Relaxed point defects in Cs3AgLa4Te8 (R3m)

Each is one defect in a periodic cell, named by the atoms that it adds and removes. Nearby atoms may have rearranged, and its site needn't be the most stable one. Unless it was free, the lattice is the bulk crystal's, which may come from another functional.

One Te vacancy (Ag3Cs9La12Te23, charge +2), loosely relaxed in r2SCAN:
47
Lattice="9.4631 0 0 4.7315 8.1953 0 0 0 27.2043" pbc="T T T"
Cs 9.455 2.73 0.007
Cs 7.082 6.831 0.011
Cs 11.866 6.851 0.031
Te 2.335 1.354 2.749
Te 7.102 1.37 2.745
Te 4.733 5.455 2.744
Te 9.455 5.461 2.759
La 4.728 0.044 4.393
La 2.395 4.078 4.398
La 7.066 4.082 4.415
La 14.176 8.176 4.403
Te 4.735 2.739 6.248
Te 9.497 2.694 6.311
Te 11.789 6.82 6.287
Te 7.096 6.883 6.309
Ag 9.413 5.427 6.586
Cs 7.029 1.409 8.749
Cs 4.731 5.403 8.743
Cs 2.473 1.431 8.77
Te 9.471 8.148 11.847
Te 7.157 4.14 11.893
Te 11.787 4.142 11.851
La 4.718 2.727 13.433
La 9.476 2.96 13.708
La 7.304 6.731 13.722
La 11.614 6.713 13.749
Te 7.129 1.392 15.247
Te 4.757 5.478 15.248
Te 2.324 1.353 15.266
Te 9.451 5.454 15.591
Ag 14.171 8.18 15.596
Cs 4.72 0.042 18.465
Cs 2.39 4.068 18.47
Cs 7.071 4.08 18.49
Te 4.727 2.731 21.018
Te 9.468 2.73 20.983
Te 7.1 6.833 20.981
Te 11.804 6.818 20.982
La 2.328 1.341 22.736
La 7.138 1.336 22.714
La 4.727 5.519 22.709
La 9.445 5.451 22.701
Te 0.004 0.005 24.468
Te 7.063 4.086 24.487
Te 11.841 4.137 24.503
Te 9.495 8.178 24.51
Ag 4.696 2.704 24.883

One Te vacancy (Ag3Cs9La12Te23, charge +1, atomic moments summing to 0.4 μB), relaxed in r2SCAN:
47
Lattice="9.4631 0 0 4.7315 8.1953 0 0 0 27.2043" pbc="T T T"
Cs 9.457 2.726 0.005
Cs 7.079 6.832 0.01
Cs 11.866 6.851 0.03
Te 2.323 1.346 2.762
Te 7.111 1.368 2.768
Te 4.736 5.47 2.774
Te 9.46 5.463 2.769
La 4.726 0.048 4.436
La 2.398 4.073 4.444
La 7.067 4.081 4.458
La 14.176 8.184 4.453
Te 4.735 2.737 6.291
Te 9.493 2.7 6.346
Te 11.794 6.821 6.322
Te 7.095 6.877 6.34
Ag 9.42 5.432 6.621
Cs 7.042 1.406 8.947
Cs 4.736 5.412 8.942
Cs 2.451 1.42 8.96
Te 11.813 4.125 11.832
Te 9.468 8.179 11.828
Te 7.132 4.124 11.872
La 4.721 2.732 13.521
La 9.473 2.875 13.655
La 7.226 6.769 13.668
La 11.678 6.751 13.701
Ag 9.458 0.004 15.118
Te 7.076 1.405 15.344
Te 4.743 5.439 15.344
Te 2.393 1.389 15.374
Te 9.458 5.462 15.505
Cs 4.73 0.04 18.331
Cs 2.396 4.075 18.336
Cs 7.063 4.078 18.35
Te 7.115 6.824 20.949
Te 11.789 6.809 20.949
Te 4.725 2.726 20.969
Te 9.465 2.741 20.952
La 2.324 1.34 22.701
La 7.136 1.336 22.683
La 9.446 5.448 22.679
La 4.727 5.514 22.675
Te 0.001 0.001 24.491
Te 7.064 4.086 24.503
Te 11.833 4.136 24.521
Te 9.49 8.168 24.524
Ag 4.693 2.699 24.855

One Cs vacancy (Ag3Cs8La12Te24, charge -1), loosely relaxed in r2SCAN:
47
Lattice="9.4631 0 0 4.7315 8.1953 0 0 0 27.2043" pbc="T T T"
Cs 9.48 2.727 0.03
Cs 11.891 6.835 0.044
Te 2.349 1.352 2.83
Te 7.134 1.361 2.802
Te 9.493 5.449 2.849
Te 4.748 5.469 2.834
La 4.739 0.04 4.476
La 2.42 4.064 4.528
La 7.08 4.087 4.493
La 4.744 8.176 4.489
Te 4.774 2.724 6.359
Te 9.484 2.689 6.399
Te 11.817 6.838 6.387
Te 7.107 6.865 6.373
Ag 9.446 5.43 6.617
Cs 2.416 1.389 9.101
Cs 7.105 1.371 9.104
Cs 4.751 5.463 9.081
Te 2.39 4.1 11.845
Te 7.062 4.077 11.842
Te 4.731 8.192 11.841
Te 4.742 0.008 11.851
La 9.466 2.778 13.541
La 7.135 6.806 13.548
La 4.72 2.719 13.555
La 11.803 6.811 13.569
Te 2.347 1.36 15.393
Te 7.105 1.411 15.413
Te 4.767 5.437 15.417
Te 9.472 5.469 15.365
Ag 14.165 8.169 15.716
Cs 7.132 4.111 18.212
Cs 11.81 4.092 18.173
Cs 9.452 8.184 18.18
Te 11.783 6.791 20.846
Te 4.705 2.736 20.851
Te 9.495 2.746 20.871
Te 7.117 6.832 20.88
La 2.335 1.328 22.648
La 7.129 1.338 22.578
La 9.439 5.448 22.629
La 4.73 5.517 22.609
Te 9.449 0.015 24.376
Te 7.069 4.082 24.395
Te 9.502 8.165 24.432
Te 11.84 4.129 24.457
Ag 4.708 2.692 24.767

One Ag vacancy (Ag2Cs9La12Te24, charge -1), loosely relaxed in r2SCAN:
47
Lattice="9.4631 0 0 4.7315 8.1953 0 0 0 27.2043" pbc="T T T"
Cs 9.461 2.728 0.023
Cs 7.085 6.834 0.028
Cs 11.869 6.852 0.05
Te 2.323 1.344 2.751
Te 7.121 1.369 2.765
Te 4.745 5.475 2.772
Te 9.457 5.462 2.758
La 4.729 0.052 4.482
La 2.403 4.07 4.487
La 7.069 4.076 4.513
La 14.18 8.185 4.496
Te 4.739 2.74 6.296
Te 9.497 2.706 6.344
Te 11.805 6.825 6.315
Te 7.102 6.874 6.337
Ag 9.431 5.437 6.664
Cs 2.406 1.391 9.227
Cs 7.068 1.375 9.209
Cs 4.722 5.444 9.206
Te 9.461 0.003 11.837
Te 7.105 4.106 11.846
Te 11.82 4.118 11.849
Te 9.47 8.184 11.852
La 4.726 2.734 13.607
La 9.464 2.742 13.606
La 7.1 6.833 13.607
La 11.83 6.836 13.611
Te 2.35 1.362 15.358
Te 7.109 1.364 15.356
Te 4.732 5.482 15.355
Te 9.468 5.473 15.385
Cs 4.735 0.029 18.049
Cs 2.385 4.091 18.048
Cs 7.087 4.096 18.043
Te 4.725 2.727 20.926
Te 9.471 2.747 20.92
Te 7.126 6.824 20.922
Te 11.787 6.808 20.917
La 2.333 1.347 22.622
La 7.134 1.343 22.608
La 9.451 5.446 22.615
La 4.731 5.508 22.604
Te 0.009 0.007 24.456
Te 7.071 4.09 24.485
Te 11.828 4.136 24.496
Te 9.489 8.161 24.497
Ag 4.695 2.698 24.771

One La vacancy (Ag3Cs9La11Te24, charge -3), relaxed in r2SCAN:
47
Lattice="9.4631 0 0 4.7315 8.1953 0 0 0 27.2043" pbc="T T T"
Cs 9.466 2.636 0.329
Cs 7.015 6.885 0.326
Cs 11.88 6.86 0.306
Te 2.688 1.556 2.62
Te 6.964 1.421 2.7
Te 4.712 5.332 2.701
Te 9.473 5.475 2.723
La 4.774 0.038 4.531
La 2.418 4.13 4.526
La 7.048 4.082 4.473
Te 9.477 2.683 6.223
Te 7.082 6.863 6.246
Te 4.746 2.753 6.409
Te 11.684 6.759 6.475
Ag 9.327 5.368 6.737
Cs 2.347 1.372 8.839
Cs 7.19 1.406 8.861
Cs 4.793 5.549 8.861
Te 4.738 0.022 11.891
Te 9.464 0.003 11.885
Te 2.389 4.097 11.888
Te 7.068 4.087 11.893
La 4.718 2.725 13.573
La 9.466 2.776 13.562
La 7.134 6.814 13.566
La 11.799 6.813 13.574
Te 9.467 5.47 15.428
Te 2.357 1.369 15.463
Te 7.086 1.411 15.463
Te 4.756 5.427 15.467
Ag 14.167 8.176 15.602
Cs 7.135 4.122 18.183
Cs 11.812 4.11 18.163
Cs 9.465 8.185 18.158
Te 4.733 2.734 20.855
Te 9.473 2.739 20.896
Te 7.115 6.835 20.892
Te 11.806 6.819 20.882
La 7.128 1.348 22.639
La 9.448 5.45 22.628
La 4.732 5.502 22.635
La 2.343 1.352 22.654
Te 0.007 0.005 24.402
Te 7.087 4.098 24.442
Te 11.824 4.143 24.451
Te 9.494 8.16 24.454
Ag 4.702 2.707 24.768

One La vacancy (Ag3Cs9La11Te24, charge -1), loosely relaxed in r2SCAN:
47
Lattice="9.4631 0 0 4.7315 8.1953 0 0 0 27.2043" pbc="T T T"
Cs 9.372 2.726 0.213
Cs 7.01 6.908 0.209
Cs 11.824 6.858 0.188
Te 4.523 4.453 2.293
Te 3.041 2.074 2.365
Te 9.432 5.515 2.731
Te 7.258 1.192 2.845
La 7.145 3.919 4.489
La 4.848 0.053 4.556
La 11.751 4.228 4.757
Te 6.947 6.886 5.941
Te 9.463 2.741 6.323
Te 4.725 2.783 6.381
Te 11.608 6.827 6.569
Ag 9.189 5.476 6.714
Cs 2.39 1.231 8.88
Cs 4.847 5.577 8.903
Cs 7.148 1.453 9.008
Te 2.396 4.095 11.833
Te 0.008 0.008 11.884
Te 4.737 0.017 11.863
Te 7.07 4.106 11.876
La 4.717 2.731 13.527
La 9.477 2.796 13.537
La 11.8 6.806 13.545
La 7.145 6.82 13.561
Te 2.346 1.375 15.416
Te 7.102 1.421 15.407
Te 4.764 5.441 15.424
Te 9.482 5.481 15.389
Ag 14.162 8.177 15.686
Cs 4.742 0.009 18.174
Cs 7.144 4.13 18.2
Cs 11.822 4.119 18.186
Te 4.732 2.742 20.931
Te 11.791 6.828 20.947
Te 9.469 2.754 20.96
Te 7.122 6.841 20.951
La 2.341 1.363 22.687
La 7.125 1.359 22.677
La 4.727 5.516 22.666
La 9.45 5.463 22.678
Te 9.467 0.018 24.462
Te 7.065 4.114 24.502
Te 11.828 4.142 24.501
Te 9.488 8.183 24.524
Ag 4.694 2.719 24.888

One La vacancy (Ag3Cs9La11Te24, charge -2, atomic moments summing to 0.6 μB), loosely relaxed in r2SCAN:
47
Lattice="9.4631 0 0 4.7315 8.1953 0 0 0 27.2043" pbc="T T T"
Cs 11.846 6.833 0.257
Cs 7.027 6.885 0.335
Cs 9.482 2.625 0.35
Te 6.823 1.428 2.603
Te 2.884 1.635 2.554
Te 4.671 5.303 2.64
Te 9.486 5.472 2.748
La 7.033 4.085 4.462
La 2.435 4.175 4.59
La 9.541 8.192 4.617
Te 9.465 2.652 6.135
Te 7.039 6.864 6.184
Te 4.761 2.751 6.44
Te 11.648 6.723 6.589
Ag 9.267 5.333 6.726
Cs 2.315 1.364 8.807
Cs 7.227 1.443 8.868
Cs 4.842 5.55 8.879
Te 0.004 0.006 11.91
Te 4.738 0.025 11.875
Te 2.392 4.098 11.875
Te 7.072 4.09 11.889
La 4.721 2.726 13.541
La 9.471 2.788 13.549
La 7.144 6.817 13.552
La 11.793 6.814 13.552
Te 2.347 1.368 15.431
Te 7.095 1.416 15.438
Te 4.762 5.433 15.439
Te 9.474 5.477 15.403
Ag 14.16 8.17 15.666
Cs 7.138 4.124 18.191
Cs 11.818 4.108 18.171
Cs 9.466 8.194 18.165
Te 4.733 2.734 20.881
Te 9.472 2.743 20.906
Te 7.118 6.833 20.903
Te 11.794 6.813 20.896
La 7.131 1.345 22.645
La 4.732 5.507 22.639
La 2.341 1.352 22.664
La 9.447 5.45 22.654
Te 0.008 0.007 24.406
Te 7.078 4.094 24.449
Te 11.835 4.137 24.456
Te 9.491 8.175 24.46
Ag 4.701 2.708 24.854

One interstitial Te atom (Ag3Cs9La12Te25, charge -2), loosely relaxed in r2SCAN:
49
Lattice="9.4631 0 0 4.7315 8.1953 0 0 0 27.2043" pbc="T T T"
Te 2.315 1.351 2.757
Te 7.142 1.366 2.788
Te 4.754 5.46 2.791
Te 9.461 5.461 2.754
La 4.729 0.036 4.434
La 2.399 4.065 4.453
La 7.078 4.063 4.492
La 4.734 8.171 4.475
Te 4.729 2.701 6.265
Te 9.51 2.681 6.337
Te 7.106 6.848 6.314
Te 11.806 6.807 6.279
Ag 9.436 5.416 6.613
Cs 2.396 1.222 9.141
Cs 7.079 1.234 9.119
Cs 4.706 5.309 9.128
Te 2.326 3.875 11.724
Te 7.073 3.895 11.729
Te 9.463 7.939 11.7
Te 4.715 8.022 11.702
La 4.691 2.469 13.472
La 9.42 2.544 13.512
La 7.071 6.613 13.5
La 11.827 6.587 13.503
Te 4.738 5.172 15.127
Te 7.09 1.141 15.277
Te 2.265 1.163 15.263
Te 9.44 5.285 15.27
Ag 4.603 7.858 16.298
Cs 7.222 3.801 18.149
Cs 9.22 8.108 18.14
Cs 11.799 4.129 18.179
Te 4.984 6.642 18.745
Te 4.72 2.827 20.958
Te 11.504 7.186 21.028
Te 9.527 2.962 21.141
Te 7.481 7.222 21.204
La 4.767 5.898 21.965
La 7.124 1.601 22.744
La 2.401 1.603 22.852
La 9.518 5.657 22.921
Te 9.469 0.099 24.39
Te 6.98 4.403 24.446
Te 11.92 4.398 24.596
Te 4.852 0.243 24.812
Ag 4.726 2.96 24.953
Cs 9.401 2.846 27.026
Cs 7.018 6.951 27.118
Cs 11.999 6.966 27.195

One interstitial Te atom (Ag3Cs9La12Te25, charge -1, atomic moments summing to 0.6 μB), loosely relaxed in r2SCAN:
49
Lattice="9.4631 0 0 4.7315 8.1953 0 0 0 27.2043" pbc="T T T"
Te 2.317 1.355 2.744
Te 9.457 5.461 2.734
Te 7.13 1.376 2.757
Te 4.743 5.464 2.769
La 4.727 0.036 4.427
La 2.396 4.066 4.445
La 7.072 4.07 4.472
La 14.183 8.179 4.454
Te 4.737 2.707 6.245
Te 9.503 2.688 6.327
Te 7.097 6.849 6.3
Te 11.803 6.803 6.272
Ag 9.427 5.419 6.619
Cs 7.081 1.244 9.141
Cs 4.712 5.315 9.146
Cs 2.421 1.255 9.175
Te 2.394 3.883 11.839
Te 7.071 3.88 11.825
Te 4.73 8.023 11.785
Te 9.487 7.972 11.812
La 7.097 6.625 13.546
La 4.725 2.48 13.571
La 9.46 2.571 13.567
La 11.85 6.618 13.579
Te 4.763 5.197 15.262
Te 9.464 5.319 15.334
Te 2.279 1.154 15.36
Te 7.173 1.175 15.382
Ag 4.7 7.842 16.442
Cs 4.708 0.047 18.046
Cs 7.136 4.136 18.165
Cs 11.803 4.135 18.151
Te 4.721 7.127 19.138
Te 4.719 2.836 20.845
Te 11.404 7.02 20.928
Te 9.491 2.908 21.004
Te 7.516 7.064 20.964
La 4.742 5.827 22.118
La 7.09 1.509 22.608
La 2.386 1.521 22.671
La 9.453 5.513 22.857
Te 9.464 0.097 24.331
Te 6.976 4.292 24.408
Te 11.936 4.354 24.442
Te 4.791 0.141 24.627
Ag 4.7 2.855 24.784
Cs 9.46 2.812 27.06
Cs 7.034 6.91 27.135
Cs 11.934 6.931 27.171

One interstitial Cs atom (Ag3Cs10La12Te24, charge +1), loosely relaxed in r2SCAN:
49
Lattice="9.4631 0 0 4.7315 8.1953 0 0 0 27.2043" pbc="T T T"
Cs 9.462 2.73 0.173
Cs 7.093 6.83 0.177
Cs 11.862 6.846 0.194
Te 2.33 1.346 2.862
Te 7.119 1.367 2.86
Te 4.745 5.472 2.867
Te 9.463 5.463 2.866
La 4.734 0.051 4.561
La 2.407 4.072 4.566
La 7.068 4.074 4.584
La 14.179 8.183 4.571
Te 4.74 2.738 6.383
Te 9.498 2.707 6.42
Te 11.802 6.82 6.403
Te 7.104 6.868 6.413
Ag 9.431 5.435 6.738
Cs 7.099 1.372 9.141
Cs 4.737 5.467 9.141
Cs 2.403 1.386 9.159
Te 4.745 0.036 11.908
Te 2.409 4.083 11.911
Te 7.054 4.069 11.911
Te 14.189 8.187 11.992
La 4.724 2.722 13.638
La 9.472 2.838 13.57
La 7.197 6.778 13.565
La 11.744 6.776 13.596
Ag 4.729 8.186 15.161
Te 2.367 1.366 15.509
Te 7.1 1.389 15.505
Te 4.752 5.445 15.505
Te 9.464 5.464 15.474
Cs 4.738 -0.001 18.239
Cs 7.12 4.106 18.249
Cs 11.828 4.1 18.24
Cs 14.186 8.183 18.526
Te 4.733 2.728 20.991
Te 9.475 2.769 21.021
Te 7.152 6.819 21.021
Te 11.769 6.8 21.011
La 4.733 5.493 22.747
La 2.353 1.357 22.766
La 7.122 1.351 22.751
La 9.451 5.445 22.773
Te 0.01 0.007 24.514
Te 7.08 4.092 24.547
Te 11.834 4.14 24.561
Te 9.498 8.168 24.561
Ag 4.701 2.704 24.898

One interstitial Ag atom (Ag4Cs9La12Te24, charge +1), relaxed in r2SCAN:
49
Lattice="9.4631 0 0 4.7315 8.1953 0 0 0 27.2043" pbc="T T T"
Cs 9.453 2.711 0.191
Cs 7.073 6.83 0.194
Cs 11.871 6.849 0.216
Te 2.336 1.347 2.794
Te 7.115 1.362 2.809
Te 4.74 5.47 2.81
Te 9.462 5.461 2.797
La 4.73 0.046 4.531
La 2.404 4.066 4.532
La 4.722 8.18 4.537
La 7.067 4.074 4.55
Te 4.738 2.736 6.332
Te 9.492 2.706 6.373
Te 11.801 6.815 6.351
Te 7.107 6.863 6.37
Ag 9.431 5.431 6.717
Cs 2.402 1.383 9.112
Cs 7.09 1.365 9.088
Cs 4.728 5.462 9.085
Te 4.741 0.003 11.826
Te 2.38 4.098 11.824
Te 7.064 4.08 11.818
Te 14.192 8.194 11.837
La 4.72 2.718 13.505
La 9.461 2.784 13.507
La 7.14 6.803 13.509
La 11.796 6.806 13.527
Te 2.34 1.357 15.382
Te 7.1 1.406 15.394
Te 4.767 5.433 15.394
Te 9.469 5.468 15.366
Ag 14.161 8.164 15.659
Cs 4.738 0.01 18.02
Cs 2.375 4.102 18.021
Cs 7.119 4.109 18.033
Ag 0.038 0.022 20.658
Te 9.453 2.783 20.922
Te 7.135 6.784 20.93
Te 11.818 6.818 20.927
Te 4.729 2.728 20.954
La 2.394 1.377 22.73
La 7.087 1.377 22.719
La 4.733 5.446 22.722
La 9.475 5.463 22.751
Te 0.012 0.007 24.426
Te 7.098 4.102 24.511
Te 11.833 4.136 24.538
Te 9.5 8.172 24.538
Ag 4.713 2.712 24.961

One interstitial La atom (Ag3Cs9La13Te24, charge +3), loosely relaxed in r2SCAN:
49
Lattice="9.4631 0 0 4.7315 8.1953 0 0 0 27.2043" pbc="T T T"
Cs 9.456 2.717 0.198
Cs 7.088 6.805 0.204
Cs 11.842 6.817 0.223
Te 2.336 1.348 2.818
Te 7.103 1.366 2.818
Te 4.734 5.456 2.818
Te 9.458 5.456 2.816
La 4.731 0.042 4.526
La 2.401 4.073 4.532
La 7.066 4.077 4.549
La 14.178 8.179 4.526
Te 4.735 2.731 6.359
Te 9.499 2.701 6.405
Te 11.8 6.819 6.381
Te 7.102 6.876 6.398
Ag 9.425 5.432 6.697
Cs 2.425 1.392 9.004
Cs 7.071 1.372 8.993
Cs 4.733 5.437 8.992
Te 4.734 0.091 12.121
Te 2.484 3.991 12.127
Te 6.981 3.991 12.117
Te 4.721 8.14 12.153
La 9.464 2.833 13.669
La 7.229 6.712 13.685
La 11.694 6.708 13.703
La 4.733 2.687 13.921
Ag 4.726 8.142 14.998
Te 9.453 5.396 15.553
Te 2.236 1.237 15.863
Te 7.218 1.256 15.859
Te 4.738 5.556 15.887
Cs 2.352 4.04 18.176
Cs 7.124 4.039 18.181
Cs 9.472 8.123 18.168
La 4.734 8.114 18.303
Te 9.481 2.443 20.507
Te 6.918 6.884 20.5
Te 12.04 6.881 20.481
Te 4.738 2.654 20.849
La 9.449 5.365 22.354
La 2.318 1.257 22.514
La 7.156 1.257 22.504
La 4.742 5.444 22.495
Te 7.15 4.058 24.16
Te 11.787 4.102 24.17
Te 9.502 8.032 24.176
Te 4.739 8.12 24.249
Ag 4.706 2.629 24.443

One interstitial La atom (Ag3Cs9La13Te24, charge +2, atomic moments summing to 0.4 μB), relaxed in r2SCAN:
49
Lattice="9.4631 0 0 4.7315 8.1953 0 0 0 27.2043" pbc="T T T"
Cs 9.46 2.713 0.102
Cs 7.091 6.793 0.113
Cs 11.843 6.805 0.132
Te 2.331 1.341 2.806
Te 7.107 1.36 2.807
Te 4.732 5.457 2.808
Te 9.457 5.451 2.806
La 4.728 0.042 4.517
La 2.402 4.066 4.526
La 7.062 4.074 4.545
La 14.18 8.174 4.52
Te 4.735 2.729 6.363
Te 9.498 2.696 6.405
Te 11.8 6.816 6.379
Te 7.101 6.874 6.4
Ag 9.423 5.429 6.687
Cs 2.419 1.383 9.089
Cs 7.073 1.365 9.076
Cs 4.732 5.431 9.077
Te 4.735 0.054 12.088
Te 2.469 4.012 12.101
Te 6.998 4.008 12.097
Te 4.723 8.137 12.163
La 9.467 2.821 13.69
La 7.227 6.721 13.699
La 11.701 6.716 13.72
La 4.729 2.667 13.903
Ag 4.73 8.159 15.062
Te 9.451 5.395 15.56
Te 2.3 1.27 15.777
Te 7.163 1.282 15.775
Te 4.742 5.523 15.84
Cs 2.35 4.031 18.177
Cs 7.12 4.032 18.183
Cs 9.473 8.131 18.18
La 4.732 8.07 18.378
Te 9.475 2.459 20.522
Te 11.967 6.846 20.538
Te 6.982 6.85 20.543
Te 4.735 2.672 20.862
La 9.458 5.41 22.318
La 2.315 1.266 22.519
La 7.156 1.271 22.519
La 4.746 5.479 22.481
Te 7.157 4.057 24.198
Te 11.778 4.097 24.201
Te 9.499 8.054 24.207
Te 4.743 8.133 24.29
Ag 4.708 2.659 24.395

Te in place of one Cs atom (Ag3Cs8La12Te25, charge +1), relaxed in r2SCAN:
48
Lattice="9.4631 0 0 4.7315 8.1953 0 0 0 27.2043" pbc="T T T"
Cs 11.57 6.924 0.004
Te 5.812 7.577 0.545
Te 2.427 1.21 2.416
Te 4.856 5.432 2.503
Te 7.113 1.365 2.758
Te 9.422 5.489 2.767
La 11.811 4.095 4.306
La 4.73 8.157 4.31
La 9.514 8.194 4.443
La 7.12 4.036 4.458
Te 4.645 2.761 6.093
Te 9.582 2.671 6.185
Te 11.865 6.752 6.15
Te 7.105 6.868 6.228
Ag 9.435 5.412 6.549
Cs 7.1 1.348 9.136
Cs 4.74 5.44 9.14
Cs 2.413 1.369 9.171
Te 4.756 0.005 11.835
Te 2.402 4.093 11.837
Te 7.079 4.074 11.822
Te 4.74 8.19 11.82
La 4.739 2.713 13.567
La 9.477 2.778 13.559
La 7.15 6.801 13.561
La 11.814 6.804 13.587
Te 2.358 1.358 15.399
Te 7.121 1.408 15.42
Te 4.786 5.434 15.42
Te 9.485 5.467 15.384
Ag 4.715 8.165 15.734
Cs 2.386 4.114 18.191
Cs 7.18 4.128 18.207
Cs 9.499 8.189 18.184
Te 4.788 2.741 20.989
Te 9.525 2.726 21.042
Te 7.145 6.86 21.011
Te 11.89 6.86 21.026
La 2.426 1.381 22.722
La 7.134 1.394 22.711
La 4.792 5.493 22.697
La 9.502 5.484 22.689
Te 4.781 0.013 24.496
Te 7.085 4.127 24.474
Te 2.411 4.163 24.558
Te 4.955 8.133 24.81
Ag 4.734 2.731 24.908
Cs 9.237 2.976 27.171

Te in place of one Cs atom (Ag3Cs8La12Te25, charge +3), relaxed in r2SCAN:
48
Lattice="9.4631 0 0 4.7315 8.1953 0 0 0 27.2043" pbc="T T T"
Te 5.984 7.448 0.934
Te 2.45 1.151 2.599
Te 4.98 5.471 2.66
Te 9.488 5.503 2.777
Te 7.231 1.344 2.897
La 11.772 4.125 4.428
La 9.597 8.17 4.53
La 7.263 4.041 4.56
La 4.768 8.161 4.55
Te 4.686 2.812 6.039
Te 9.643 2.691 6.34
Te 11.891 6.733 6.281
Te 7.195 6.863 6.34
Ag 9.48 5.417 6.795
Cs 2.513 1.382 9.144
Cs 7.096 1.361 9.097
Cs 4.795 5.409 9.108
Te 4.79 0.017 11.831
Te 2.44 4.089 11.819
Te 7.072 4.053 11.807
Te 4.759 8.187 11.788
La 9.494 2.775 13.501
La 7.165 6.798 13.505
La 11.838 6.798 13.536
La 4.743 2.705 13.568
Te 9.495 5.464 15.328
Te 2.344 1.339 15.36
Te 7.155 1.401 15.402
Te 4.803 5.451 15.406
Ag 4.711 8.153 15.733
Cs 4.722 0.005 18.127
Cs 11.811 4.102 18.129
Cs 7.146 4.14 18.173
Te 4.694 2.751 20.896
Te 9.454 2.791 20.934
Te 11.734 6.831 20.909
Te 7.106 6.866 20.912
La 2.301 1.372 22.637
La 7.096 1.381 22.591
La 4.694 5.547 22.576
La 9.395 5.488 22.656
Te 9.439 0.021 24.447
Te 6.975 4.137 24.413
Te 4.704 0.04 24.488
Te 11.819 4.172 24.5
Ag 4.645 2.73 24.804
Cs 9.225 2.863 27.148
Cs 11.68 6.965 27.199

Te in place of one Cs atom (Ag3Cs8La12Te25, charge -1), relaxed in r2SCAN:
48
Lattice="9.4631 0 0 4.7315 8.1953 0 0 0 27.2043" pbc="T T T"
Cs 11.758 6.83 0.001
Te 2.472 1.324 2.785
Te 7.275 1.314 2.804
Te 4.864 5.429 2.765
Te 9.603 5.372 2.866
La 9.612 8.182 4.425
La 2.574 4.045 4.491
La 7.175 4.026 4.468
La 4.844 8.095 4.459
Te 9.63 2.617 6.348
Te 4.875 2.656 6.348
Te 7.228 6.832 6.346
Te 11.939 6.79 6.343
Ag 9.556 5.365 6.478
Cs 7.169 1.331 9.042
Cs 4.815 5.402 9.029
Cs 2.478 1.336 9.063
Te 7.061 4.036 11.85
Te 2.395 4.062 11.85
Te 4.735 8.149 11.847
Te 9.481 8.17 11.859
La 9.457 2.742 13.533
La 7.127 6.772 13.538
La 4.721 2.682 13.554
La 11.798 6.772 13.567
Te 9.445 5.435 15.328
Te 2.322 1.329 15.361
Te 7.094 1.37 15.401
Te 4.748 5.399 15.392
Ag 14.149 8.127 15.706
Cs 11.693 4.088 18.233
Cs 9.333 8.149 18.235
Cs 7.012 4.093 18.256
Te 4.546 2.701 20.848
Te 9.297 2.698 20.871
Te 6.929 6.806 20.879
Te 11.553 6.769 20.932
La 6.951 1.345 22.618
La 4.55 5.452 22.646
La 2.157 1.321 22.66
La 9.199 5.359 22.672
Te 11.65 4.123 24.384
Te 9.316 8.129 24.386
Te 14.007 8.171 24.366
Te 6.831 4.019 24.492
Ag 4.466 2.727 25.417
Te 3.645 0.72 27.174
Cs 9.537 2.614 27.178

Te in place of one Cs atom (Ag3Cs8La12Te25, charge +2, atomic moments summing to 0.6 μB), relaxed in r2SCAN:
48
Lattice="9.4631 0 0 4.7315 8.1953 0 0 0 27.2043" pbc="T T T"
Te 5.932 7.482 0.884
Te 2.465 1.158 2.575
Te 4.974 5.46 2.64
Te 9.491 5.496 2.777
Te 7.222 1.347 2.885
La 11.794 4.117 4.414
La 4.78 8.16 4.507
La 9.593 8.169 4.527
La 7.257 4.037 4.555
Te 4.693 2.801 6.064
Te 9.65 2.684 6.322
Te 11.906 6.736 6.262
Te 7.194 6.858 6.332
Ag 9.492 5.413 6.775
Cs 2.486 1.369 9.204
Cs 7.109 1.35 9.163
Cs 4.786 5.423 9.166
Te 4.783 0.001 11.82
Te 2.43 4.088 11.816
Te 7.09 4.062 11.801
Te 4.756 8.184 11.79
La 9.492 2.773 13.523
La 7.163 6.796 13.528
La 4.754 2.704 13.556
La 11.829 6.795 13.557
Te 9.493 5.462 15.339
Te 2.357 1.35 15.36
Te 7.144 1.399 15.398
Te 4.796 5.438 15.395
Ag 4.72 8.155 15.728
Cs 4.722 0.004 18.128
Cs 11.809 4.105 18.13
Cs 7.14 4.136 18.163
Te 4.701 2.752 20.909
Te 9.442 2.776 20.937
Te 11.755 6.847 20.919
Te 7.088 6.867 20.911
La 2.306 1.378 22.631
La 7.096 1.385 22.612
La 4.702 5.545 22.594
La 9.401 5.494 22.632
Te 6.99 4.145 24.424
Te 0.009 0.016 24.518
Te 4.693 0.03 24.477
Te 11.807 4.177 24.497
Ag 4.645 2.733 24.791
Cs 9.229 2.886 27.11
Cs 11.651 6.968 27.153

Te in place of one Ag atom (Ag2Cs9La12Te25, charge +1), relaxed in r2SCAN:
48
Lattice="9.4631 0 0 4.7315 8.1953 0 0 0 27.2043" pbc="T T T"
Cs 9.456 2.669 0.048
Cs 7.088 6.776 0.044
Cs 11.864 6.791 0.065
Te 2.337 1.341 2.724
Te 7.112 1.36 2.729
Te 4.74 5.464 2.738
Te 9.463 5.452 2.744
La 4.733 0.048 4.406
La 2.409 4.067 4.413
La 7.063 4.074 4.431
La 14.182 8.178 4.415
Te 4.738 2.735 6.261
Te 9.494 2.703 6.278
Te 11.8 6.818 6.27
Te 7.108 6.875 6.281
Ag 9.429 5.431 6.581
Cs 2.38 1.421 8.886
Cs 7.124 1.391 8.875
Cs 4.754 5.508 8.88
Te 4.741 0.003 11.645
Te 11.833 4.294 11.735
Te 0.025 0.008 11.796
Te 7.116 4.216 11.76
La 4.719 2.736 13.113
La 9.524 2.865 13.303
La 7.203 6.927 13.526
La 11.763 6.984 13.554
Te 9.489 5.344 15.29
Te 3.041 1.316 15.483
Te 6.312 1.323 15.507
Te 4.743 6.267 15.688
Te 9.394 0.868 15.877
Cs 2.371 3.986 18.347
Cs 7.108 3.988 18.376
Cs 9.427 7.897 18.523
Te 4.728 2.611 20.979
Te 9.477 2.638 20.986
Te 7.09 6.682 21.041
Te 11.807 6.672 21.03
La 2.336 1.231 22.74
La 7.138 1.23 22.714
La 9.448 5.322 22.753
La 4.723 5.378 22.751
Te 4.734 8.099 24.511
Te 9.5 8.06 24.546
Te 2.373 4.01 24.577
Te 7.064 3.966 24.555
Ag 4.699 2.581 24.924
